Relaxed crystal structures

CsCdInF6 (Imma), relaxed in r2SCAN:
{"group": "Imma", "cell": {"a": 7.764, "b": 8.011, "c": 11.173}, "sites": [["Cs", "4e", 0, 0.25, 0.6111], ["Cd", "4c", 0.25, 0.25, 0.25], ["In", "4a", 0, 0, 0], ["F", "4e", 0, 0.25, 0.3376], ["F", "4e", 0, 0.25, 0.9447], ["F", "16j", 0.1917, 0.0391, 0.1241]]}

Cs8Cd7In8RuF48 (Cm), relaxed in r2SCAN:
{"group": "Cm", "cell": {"a": 15.069, "b": 15.919, "c": 13.103, "beta": 124.64}, "sites": [["Cs", "2a", 0, 0, 0], ["Cs", "2a", 0.12, 0, 0.738], ["Cs", "2a", 0.4947, 0, 0.9914], ["Cs", "2a", 0.6194, 0, 0.7341], ["Cs", "4b", 0.0039, 0.2497, 0.4978], ["Cs", "4b", 0.1219, 0.2478, 0.2352], ["Cd", "2a", 0.0777, 0, 0.3504], ["Cd", "2a", 0.3487, 0, 0.3843], ["Cd", "2a", 0.5814, 0, 0.3448], ["Cd", "4b", 0.0418, 0.2499, 0.8863], ["Cd", "4b", 0.2727, 0.2515, 0.8476], ["In", "4b", 0.3089, 0.3757, 0.1176], ["In", "4b", 0.3104, 0.1251, 0.6165], ["In", "4b", 0.3116, 0.1255, 0.1167], ["In", "4b", 0.3151, 0.3753, 0.6164], ["Ru", "2a", 0.8426, 0, 0.3839], ["F", "2a", 0.0139, 0, 0.4621], ["F", "2a", 0.1755, 0, 0.276], ["F", "2a", 0.2592, 0, 0.091], ["F", "2a", 0.2842, 0, 0.6455], ["F", "2a", 0.5195, 0, 0.4573], ["F", "2a", 0.6742, 0, 0.2614], ["F", "2a", 0.752, 0, 0.0828], ["F", "2a", 0.7896, 0, 0.6462], ["F", "4b", 0.1021, 0.2521, 0.7724], ["F", "4b", 0.1514, 0.3401, 0.0415], ["F", "4b", 0.1537, 0.1594, 0.0418], ["F", "4b", 0.1651, 0.1223, 0.4445], ["F", "4b", 0.174, 0.3807, 0.4405], ["F", "4b", 0.2281, 0.1604, 0.6924], ["F", "4b", 0.2299, 0.3405, 0.6893], ["F", "4b", 0.2813, 0.3735, 0.9439], ["F", "4b", 0.2822, 0.1277, 0.9427], ["F", "4b", 0.3354, 0.3737, 0.2904], ["F", "4b", 0.3366, 0.2496, 0.586], ["F", "4b", 0.3401, 0.1233, 0.2905], ["F", "4b", 0.3641, 0.2507, 0.1434], ["F", "4b", 0.3931, 0.0897, 0.5411], ["F", "4b", 0.4032, 0.4069, 0.5457], ["F", "4b", 0.4455, 0.2519, 0.9613], ["F", "4b", 0.4537, 0.128, 0.79], ["F", "4b", 0.457, 0.3728, 0.7914], ["F", "4b", 0.4668, 0.4103, 0.1944], ["F", "4b", 0.4695, 0.0909, 0.1917]]}

CsCdInF6 (Pnma), no spin, relaxed in r2SCAN:
{"group": "Pnma", "cell": {"a": 7.582, "b": 7.953, "c": 10.758}, "sites": [["Cs", "4c", 0.003, 0.25, 0.3818], ["Cd", "4c", 0.1914, 0.25, 0.7314], ["In", "4a", 0, 0, 0], ["F", "4c", 0.0817, 0.25, 0.0268], ["F", "4c", 0.4255, 0.25, 0.8434], ["F", "8d", 0.1139, 0.0036, 0.8258], ["F", "8d", 0.2395, 0.57, 0.075]]}

Cs8Cd7In8RuF48 (Cm), relaxed in PBE0:
{"group": "Cm", "cell": {"a": 15.321, "b": 16.025, "c": 13.296, "beta": 124.96}, "sites": [["Cs", "2a", 0, 0, 0], ["Cs", "2a", 0.1159, 0, 0.7317], ["Cs", "2a", 0.4965, 0, 0.9932], ["Cs", "2a", 0.6163, 0, 0.7293], ["Cs", "4b", 0.1106, 0.249, 0.2295], ["Cs", "4b", 0.4943, 0.2509, 0.4985], ["Cd", "2a", 0.0701, 0, 0.3456], ["Cd", "2a", 0.3417, 0, 0.3837], ["Cd", "2a", 0.572, 0, 0.3423], ["Cd", "4b", 0.0382, 0.2503, 0.8848], ["Cd", "4b", 0.268, 0.251, 0.8441], ["In", "4b", 0.3043, 0.125, 0.6141], ["In", "4b", 0.3043, 0.3753, 0.1145], ["In", "4b", 0.3053, 0.1252, 0.1138], ["In", "4b", 0.308, 0.3751, 0.6145], ["Ru", "2a", 0.8374, 0, 0.3831], ["F", "2a", 0.0048, 0, 0.454], ["F", "2a", 0.1702, 0, 0.2771], ["F", "2a", 0.2535, 0, 0.0826], ["F", "2a", 0.284, 0, 0.6471], ["F", "2a", 0.5097, 0, 0.4523], ["F", "2a", 0.6697, 0, 0.2683], ["F", "2a", 0.751, 0, 0.0802], ["F", "2a", 0.7889, 0, 0.6478], ["F", "4b", 0.1005, 0.2517, 0.775], ["F", "4b", 0.1482, 0.341, 0.0378], ["F", "4b", 0.1496, 0.1595, 0.0391], ["F", "4b", 0.1604, 0.1194, 0.4449], ["F", "4b", 0.1672, 0.3831, 0.4423], ["F", "4b", 0.2244, 0.1599, 0.6903], ["F", "4b", 0.2257, 0.3409, 0.6883], ["F", "4b", 0.2774, 0.1302, 0.943], ["F", "4b", 0.278, 0.3707, 0.9441], ["F", "4b", 0.3247, 0.2496, 0.5806], ["F", "4b", 0.33, 0.3768, 0.2842], ["F", "4b", 0.3328, 0.1199, 0.2845], ["F", "4b", 0.357, 0.2502, 0.1443], ["F", "4b", 0.3843, 0.0903, 0.538], ["F", "4b", 0.3926, 0.4066, 0.5425], ["F", "4b", 0.4394, 0.2505, 0.954], ["F", "4b", 0.447, 0.1302, 0.7844], ["F", "4b", 0.4494, 0.3695, 0.786], ["F", "4b", 0.4604, 0.4097, 0.1914], ["F", "4b", 0.4614, 0.0908, 0.1897]]}

Cs8Cd7In8ReF48 (Cm), relaxed in r2SCAN:
{"group": "Cm", "cell": {"a": 15.053, "b": 15.92, "c": 13.124, "beta": 124.7}, "sites": [["Cs", "2a", 0, 0, 0], ["Cs", "2a", 0.1196, 0, 0.7388], ["Cs", "2a", 0.4875, 0, 0.9771], ["Cs", "2a", 0.6186, 0, 0.7399], ["Cs", "4b", 0.1099, 0.2386, 0.2381], ["Cs", "4b", 0.4979, 0.2388, 0.5022], ["Cd", "2a", 0.0344, 0, 0.3832], ["Cd", "2a", 0.272, 0, 0.3497], ["Cd", "2a", 0.5445, 0, 0.3862], ["Cd", "4b", 0.0751, 0.2535, 0.8515], ["Cd", "4b", 0.3438, 0.2546, 0.8905], ["In", "4b", 0.3015, 0.1261, 0.617], ["In", "4b", 0.3052, 0.373, 0.1294], ["In", "4b", 0.3092, 0.1245, 0.1169], ["In", "4b", 0.3125, 0.3774, 0.6225], ["Re", "2a", 0.7603, 0, 0.3428], ["F", "2a", 0.0988, 0, 0.2732], ["F", "2a", 0.3315, 0, 0.0799], ["F", "2a", 0.3542, 0, 0.6549], ["F", "2a", 0.4465, 0, 0.4622], ["F", "2a", 0.5995, 0, 0.2542], ["F", "2a", 0.8329, 0, 0.1165], ["F", "2a", 0.8768, 0, 0.6636], ["F", "2a", 0.9206, 0, 0.4441], ["F", "4b", 0.0156, 0.2426, 0.9656], ["F", "4b", 0.1424, 0.0908, 0.5398], ["F", "4b", 0.1537, 0.4113, 0.5427], ["F", "4b", 0.156, 0.3772, 0.9625], ["F", "4b", 0.1677, 0.1317, 0.9408], ["F", "4b", 0.1706, 0.2687, 0.7765], ["F", "4b", 0.2254, 0.0887, 0.1912], ["F", "4b", 0.2282, 0.4026, 0.222], ["F", "4b", 0.2518, 0.2534, 0.5776], ["F", "4b", 0.2795, 0.1211, 0.4463], ["F", "4b", 0.2816, 0.3925, 0.4437], ["F", "4b", 0.2833, 0.2476, 0.1573], ["F", "4b", 0.3244, 0.133, 0.7881], ["F", "4b", 0.3394, 0.3757, 0.7948], ["F", "4b", 0.3829, 0.3456, 0.0448], ["F", "4b", 0.3954, 0.1637, 0.0472], ["F", "4b", 0.4522, 0.3739, 0.3001], ["F", "4b", 0.4566, 0.119, 0.2894], ["F", "4b", 0.4628, 0.155, 0.6994], ["F", "4b", 0.466, 0.3362, 0.688]]}

Cs8Cd7In8WF48 (Cm), relaxed in r2SCAN:
{"group": "Cm", "cell": {"a": 15.139, "b": 15.917, "c": 13.176, "beta": 125.05}, "sites": [["Cs", "2a", 0, 0, 0], ["Cs", "2a", 0.1237, 0, 0.7404], ["Cs", "2a", 0.4948, 0, 0.9837], ["Cs", "2a", 0.6197, 0, 0.7364], ["Cs", "4b", 0.0055, 0.2411, 0.5042], ["Cs", "4b", 0.1284, 0.2403, 0.2386], ["Cd", "2a", 0.0804, 0, 0.3503], ["Cd", "2a", 0.3482, 0, 0.3833], ["Cd", "2a", 0.848, 0, 0.3867], ["Cd", "4b", 0.0473, 0.2475, 0.8912], ["Cd", "4b", 0.2776, 0.247, 0.8527], ["In", "4b", 0.3113, 0.3754, 0.1181], ["In", "4b", 0.314, 0.3767, 0.6248], ["In", "4b", 0.3157, 0.1257, 0.6179], ["In", "4b", 0.3205, 0.1274, 0.1275], ["W", "2a", 0.5832, 0, 0.3435], ["F", "2a", 0.0206, 0, 0.4647], ["F", "2a", 0.1753, 0, 0.2724], ["F", "2a", 0.2817, 0, 0.1181], ["F", "2a", 0.2981, 0, 0.6542], ["F", "2a", 0.519, 0, 0.4439], ["F", "2a", 0.6654, 0, 0.2624], ["F", "2a", 0.7532, 0, 0.085], ["F", "2a", 0.7904, 0, 0.6634], ["F", "4b", 0.1076, 0.236, 0.7782], ["F", "4b", 0.1557, 0.3371, 0.0483], ["F", "4b", 0.1599, 0.1554, 0.0453], ["F", "4b", 0.1667, 0.3936, 0.4463], ["F", "4b", 0.1687, 0.1215, 0.4464], ["F", "4b", 0.2258, 0.3368, 0.6899], ["F", "4b", 0.2365, 0.1562, 0.699], ["F", "4b", 0.2777, 0.3701, 0.9421], ["F", "4b", 0.3017, 0.1225, 0.9599], ["F", "4b", 0.3286, 0.2529, 0.5793], ["F", "4b", 0.3386, 0.3794, 0.2918], ["F", "4b", 0.3467, 0.1274, 0.2995], ["F", "4b", 0.3743, 0.2515, 0.1543], ["F", "4b", 0.3907, 0.4115, 0.543], ["F", "4b", 0.3972, 0.0905, 0.5409], ["F", "4b", 0.4507, 0.2536, 0.9659], ["F", "4b", 0.4587, 0.3746, 0.7967], ["F", "4b", 0.463, 0.1313, 0.7895], ["F", "4b", 0.4686, 0.4108, 0.1925], ["F", "4b", 0.4874, 0.0932, 0.216]]}

Cs8Cd7FeIn8F48 (Cm), relaxed in r2SCAN:
{"group": "Cm", "cell": {"a": 15.069, "b": 15.885, "c": 13.095, "beta": 124.93}, "sites": [["Cs", "2a", 0, 0, 0], ["Cs", "2a", 0.1179, 0, 0.7362], ["Cs", "2a", 0.4939, 0, 0.9964], ["Cs", "2a", 0.617, 0, 0.7325], ["Cs", "4b", 0.0016, 0.2451, 0.4994], ["Cs", "4b", 0.1233, 0.2518, 0.2403], ["Cd", "2a", 0.0785, 0, 0.35], ["Cd", "2a", 0.3483, 0, 0.382], ["Cd", "2a", 0.8414, 0, 0.3863], ["Cd", "4b", 0.0411, 0.2496, 0.8889], ["Cd", "4b", 0.2721, 0.2479, 0.8504], ["Fe", "2a", 0.578, 0, 0.3431], ["In", "4b", 0.3083, 0.3752, 0.1176], ["In", "4b", 0.3076, 0.3768, 0.6187], ["In", "4b", 0.3107, 0.1256, 0.6158], ["In", "4b", 0.3146, 0.1253, 0.124], ["F", "2a", 0.013, 0, 0.4584], ["F", "2a", 0.175, 0, 0.2753], ["F", "2a", 0.2629, 0, 0.1062], ["F", "2a", 0.2843, 0, 0.6427], ["F", "2a", 0.5155, 0, 0.4381], ["F", "2a", 0.6653, 0, 0.2743], ["F", "2a", 0.7524, 0, 0.0882], ["F", "2a", 0.791, 0, 0.6649], ["F", "4b", 0.1014, 0.2435, 0.775], ["F", "4b", 0.1509, 0.3402, 0.0443], ["F", "4b", 0.1551, 0.1591, 0.0434], ["F", "4b", 0.1642, 0.1234, 0.4437], ["F", "4b", 0.1665, 0.3887, 0.4439], ["F", "4b", 0.2225, 0.3373, 0.6895], ["F", "4b", 0.2301, 0.1574, 0.6953], ["F", "4b", 0.2766, 0.3716, 0.9421], ["F", "4b", 0.2869, 0.1238, 0.9503], ["F", "4b", 0.3303, 0.2516, 0.5831], ["F", "4b", 0.3342, 0.3782, 0.2907], ["F", "4b", 0.3379, 0.1278, 0.2953], ["F", "4b", 0.3661, 0.2509, 0.1479], ["F", "4b", 0.3931, 0.411, 0.5462], ["F", "4b", 0.3938, 0.0898, 0.5407], ["F", "4b", 0.4453, 0.2488, 0.965], ["F", "4b", 0.4509, 0.3708, 0.7935], ["F", "4b", 0.4557, 0.1283, 0.7894], ["F", "4b", 0.4657, 0.4104, 0.1926], ["F", "4b", 0.4735, 0.0901, 0.2041]]}

Cs8Cd8MnIn7F48 (P-1), relaxed in r2SCAN:
{"group": "P-1", "cell": {"a": 10.955, "b": 10.981, "c": 13.095, "alpha": 113.81, "beta": 113.18, "gamma": 92.71}, "sites": [["Cs", "2i", 0.0678, 0.3152, 0.8834], ["Cs", "2i", 0.1884, 0.4349, 0.6176], ["Cs", "2i", 0.312, 0.0606, 0.3792], ["Cs", "2i", 0.4314, 0.1841, 0.1216], ["Cd", "2i", 0.1006, 0.3498, 0.2613], ["Cd", "2i", 0.1614, 0.9147, 0.7711], ["Cd", "2i", 0.3407, 0.5874, 0.2332], ["Cd", "2i", 0.3953, 0.1433, 0.7333], ["Mn", "1a", 0, 0, 0], ["In", "1b", 0, 0, 0.5], ["In", "1e", 0.5, 0.5, 0], ["In", "1h", 0.5, 0.5, 0.5], ["In", "2i", 0.2467, 0.7474, 0.4983], ["In", "2i", 0.2491, 0.7528, 0.0012], ["F", "2i", 0.0147, 0.2553, 0.3421], ["F", "2i", 0.0296, 0.0277, 0.6748], ["F", "2i", 0.067, 0.818, 0.4705], ["F", "2i", 0.0932, 0.8432, 0.0224], ["F", "2i", 0.1056, 0.606, 0.825], ["F", "2i", 0.107, 0.0381, 0.9305], ["F", "2i", 0.1279, 0.5534, 0.4243], ["F", "2i", 0.1292, 0.131, 0.1577], ["F", "2i", 0.1763, 0.4104, 0.1575], ["F", "2i", 0.193, 0.1209, 0.576], ["F", "2i", 0.2062, 0.6337, 0.0772], ["F", "2i", 0.2182, 0.7134, 0.3229], ["F", "2i", 0.2752, 0.783, 0.6743], ["F", "2i", 0.2985, 0.8678, 0.9243], ["F", "2i", 0.3079, 0.37, 0.4111], ["F", "2i", 0.3264, 0.0902, 0.8464], ["F", "2i", 0.3588, 0.355, 0.8234], ["F", "2i", 0.3695, 0.9399, 0.5738], ["F", "2i", 0.3828, 0.4492, 0.074], ["F", "2i", 0.3983, 0.8989, 0.1746], ["F", "2i", 0.4041, 0.6553, 0.9778], ["F", "2i", 0.4268, 0.6778, 0.5257], ["F", "2i", 0.4828, 0.48, 0.3308], ["F", "2i", 0.4928, 0.233, 0.6552]]}

Cs8Cd7In8CrF48 (P1), relaxed in r2SCAN:
{"group": "P1", "cell": {"a": 13.147, "b": 10.997, "c": 10.912, "alpha": 87.01, "beta": 113, "gamma": 66.25}, "sites": [["Cs", "1a", 0.8889, 0.1806, 0.5694], ["Cs", "1a", 0.1262, 0.314, 0.9352], ["Cs", "1a", 0.3936, 0.4281, 0.8183], ["Cs", "1a", 0.6259, 0.569, 0.1909], ["Cs", "1a", 0.8862, 0.6804, 0.0693], ["Cs", "1a", 0.1284, 0.8171, 0.4323], ["Cs", "1a", 0.3896, 0.931, 0.3149], ["Cs", "1a", 0.6286, 0.0551, 0.6892], ["Cr", "1a", 0.7784, 0.0793, 0.1696], ["Cd", "1a", 0.7446, 0.3486, 0.9019], ["Cd", "1a", 0.2365, 0.4111, 0.3375], ["Cd", "1a", 0.2754, 0.6437, 0.11], ["Cd", "1a", 0.776, 0.5863, 0.6652], ["Cd", "1a", 0.7397, 0.8582, 0.3928], ["Cd", "1a", 0.2399, 0.9114, 0.839], ["Cd", "1a", 0.2758, 0.1421, 0.6037], ["In", "1a", 0.0008, 0.0001, 0.0003], ["In", "1a", 0.0046, 0.2487, 0.2527], ["In", "1a", 0.5072, 0.2473, 0.247], ["In", "1a", 0.5118, 0.4928, 0.5036], ["In", "1a", 0.009, 0.4999, 0.5028], ["In", "1a", 0.0081, 0.75, 0.7519], ["In", "1a", 0.5072, 0.7433, 0.754], ["In", "1a", 0.5067, -0.0009, -0.0011], ["F", "1a", 0.1638, 0.0818, 0.6664], ["F", "1a", 0.8517, 0.4147, 0.8359], ["F", "1a", 0.0212, 0.1571, 0.0921], ["F", "1a", 0.9813, 0.348, 0.4065], ["F", "1a", 0.3327, 0.2857, 0.2216], ["F", "1a", 0.6836, 0.1964, 0.2644], ["F", "1a", 0.8312, 0.3973, 0.1074], ["F", "1a", 0.1821, 0.1048, 0.3943], ["F", "1a", 0.5838, 0.5496, 0.8776], ["F", "1a", 0.4304, 0.9356, 0.6288], ["F", "1a", 0.0817, 0.3637, 0.2045], ["F", "1a", 0.9341, 0.1303, 0.3051], ["F", "1a", 0.6888, 0.236, 1.0115], ["F", "1a", 0.3498, 0.7444, 0.0197], ["F", "1a", 0.5493, 0.3144, 0.4296], ["F", "1a", 0.4821, 0.6723, 0.5747], ["F", "1a", 0.9347, 0.4519, 0.6215], ["F", "1a", 0.0818, 0.5495, 0.3828], ["F", "1a", 0.4315, 0.6211, 0.3113], ["F", "1a", 0.5867, 0.3716, 0.6979], ["F", "1a", 0.1709, 0.8524, 0.1501], ["F", "1a", 0.8319, 0.1462, 0.8477], ["F", "1a", 0.6831, 0.4722, 0.5317], ["F", "1a", 0.3383, 0.5179, 0.4709], ["F", "1a", 0.161, 0.5835, 0.1666], ["F", "1a", 0.8495, 0.9212, 0.3225], ["F", "1a", 0.0369, 0.6519, 0.5997], ["F", "1a", 0.9756, 0.8473, 0.9035], ["F", "1a", 0.3335, 0.7729, 0.7266], ["F", "1a", 0.6807, 0.7144, 0.782], ["F", "1a", 0.8356, 0.8941, 0.6006], ["F", "1a", 0.1832, 0.6086, 0.8989], ["F", "1a", 0.5804, 0.0568, 0.3725], ["F", "1a", 0.4377, 0.4416, 0.1311], ["F", "1a", 0.0823, 0.868, 0.7046], ["F", "1a", 0.9315, 0.6342, 0.7977], ["F", "1a", 0.6666, 0.7619, 0.4933], ["F", "1a", 0.3539, 0.2334, 0.5079], ["F", "1a", 0.5294, 0.8173, 0.9313], ["F", "1a", 0.4672, 0.1836, 0.0632], ["F", "1a", 0.9119, 0.9661, 0.1102], ["F", "1a", 0.085, 0.0414, 0.8902], ["F", "1a", 0.4321, 0.1208, 0.8046], ["F", "1a", 0.5823, 0.878, 0.1941], ["F", "1a", 0.1844, 0.3526, 0.6425], ["F", "1a", 0.835, 0.6486, 0.3596], ["F", "1a", 0.6797, -0.0326, 1.0283], ["F", "1a", 0.3325, 1.0275, -0.0318]]}

Cs8Cd7In8MoF48 (Cm), relaxed in r2SCAN:
{"group": "Cm", "cell": {"a": 15.18, "b": 15.901, "c": 13.149, "beta": 124.87}, "sites": [["Cs", "2a", 0, 0, 0], ["Cs", "2a", 0.124, 0, 0.7504], ["Cs", "2a", 0.4943, 0, 0.9945], ["Cs", "2a", 0.6208, 0, 0.7359], ["Cs", "4b", 0.1141, 0.2585, 0.2308], ["Cs", "4b", 0.4923, 0.2412, 0.4971], ["Cd", "2a", 0.2739, 0, 0.3536], ["Cd", "2a", 0.539, 0, 0.3851], ["Cd", "2a", 0.7695, 0, 0.3465], ["Cd", "4b", 0.0723, 0.251, 0.8437], ["Cd", "4b", 0.342, 0.2473, 0.8827], ["In", "4b", 0.3022, 0.1273, 0.6088], ["In", "4b", 0.3029, 0.3768, 0.1088], ["In", "4b", 0.3039, 0.1257, 0.1176], ["In", "4b", 0.3077, 0.3754, 0.6166], ["Mo", "2a", 0.0372, 0, 0.3944], ["F", "2a", 0.1063, 0, 0.3], ["F", "2a", 0.3227, 0, 0.0819], ["F", "2a", 0.3417, 0, 0.6175], ["F", "2a", 0.4458, 0, 0.4649], ["F", "2a", 0.5981, 0, 0.27], ["F", "2a", 0.8252, 0, 0.0677], ["F", "2a", 0.8653, 0, 0.6492], ["F", "2a", 0.9508, 0, 0.4694], ["F", "4b", 0.0115, 0.2615, 0.9567], ["F", "4b", 0.1371, 0.091, 0.5214], ["F", "4b", 0.1508, 0.4104, 0.542], ["F", "4b", 0.1572, 0.1302, 0.9463], ["F", "4b", 0.1599, 0.3733, 0.9367], ["F", "4b", 0.1695, 0.2506, 0.7697], ["F", "4b", 0.2223, 0.0902, 0.1946], ["F", "4b", 0.2245, 0.4116, 0.1887], ["F", "4b", 0.2464, 0.251, 0.5817], ["F", "4b", 0.2763, 0.1284, 0.4368], ["F", "4b", 0.2802, 0.3793, 0.4424], ["F", "4b", 0.2904, 0.2529, 0.1562], ["F", "4b", 0.321, 0.1225, 0.7767], ["F", "4b", 0.3402, 0.3707, 0.7925], ["F", "4b", 0.3831, 0.1566, 0.0366], ["F", "4b", 0.3932, 0.3371, 0.0464], ["F", "4b", 0.4465, 0.3978, 0.2877], ["F", "4b", 0.4499, 0.1214, 0.2893], ["F", "4b", 0.4615, 0.1564, 0.69], ["F", "4b", 0.4631, 0.3381, 0.6866]]}

Cs8Cd8In7TiF48 (P-1), relaxed in r2SCAN:
{"group": "P-1", "cell": {"a": 10.96, "b": 10.962, "c": 13.134, "alpha": 113.28, "beta": 113.63, "gamma": 92.51}, "sites": [["Cs", "2i", 0.0686, 0.3172, 0.8823], ["Cs", "2i", 0.1883, 0.4363, 0.6195], ["Cs", "2i", 0.3136, 0.0683, 0.3825], ["Cs", "2i", 0.4316, 0.1815, 0.1188], ["Cd", "2i", 0.1099, 0.3555, 0.272], ["Cd", "2i", 0.1632, 0.9115, 0.7674], ["Cd", "2i", 0.3378, 0.587, 0.2339], ["Cd", "2i", 0.3942, 0.144, 0.7311], ["In", "1a", 0, 0, 0], ["In", "1b", 0, 0, 0.5], ["In", "1e", 0.5, 0.5, 0], ["In", "2i", 0.2479, 0.7489, 0.9999], ["In", "2i", 0.252, 0.7471, 0.5017], ["Ti", "1h", 0.5, 0.5, 0.5], ["F", "2i", 0.0148, 0.2563, 0.3453], ["F", "2i", 0.034, 0.0315, 0.6757], ["F", "2i", 0.0742, 0.8224, 0.4777], ["F", "2i", 0.0965, 0.8472, 0.0292], ["F", "2i", 0.1008, 0.6092, 0.825], ["F", "2i", 0.117, 0.0455, 0.924], ["F", "2i", 0.1255, 0.5568, 0.4254], ["F", "2i", 0.1443, 0.1455, 0.1738], ["F", "2i", 0.1712, 0.4137, 0.1581], ["F", "2i", 0.1921, 0.1223, 0.5738], ["F", "2i", 0.2019, 0.6294, 0.0741], ["F", "2i", 0.2225, 0.7174, 0.3272], ["F", "2i", 0.2786, 0.7766, 0.6753], ["F", "2i", 0.2967, 0.8672, 0.9262], ["F", "2i", 0.3147, 0.3816, 0.4274], ["F", "2i", 0.3368, 0.0792, 0.8432], ["F", "2i", 0.3543, 0.3514, 0.8285], ["F", "2i", 0.3747, 0.9395, 0.5776], ["F", "2i", 0.3898, 0.4547, 0.0818], ["F", "2i", 0.3939, 0.8894, 0.175], ["F", "2i", 0.3995, 0.6504, 0.9711], ["F", "2i", 0.4291, 0.6712, 0.5261], ["F", "2i", 0.4714, 0.4753, 0.3383], ["F", "2i", 0.4861, 0.2441, 0.6566]]}
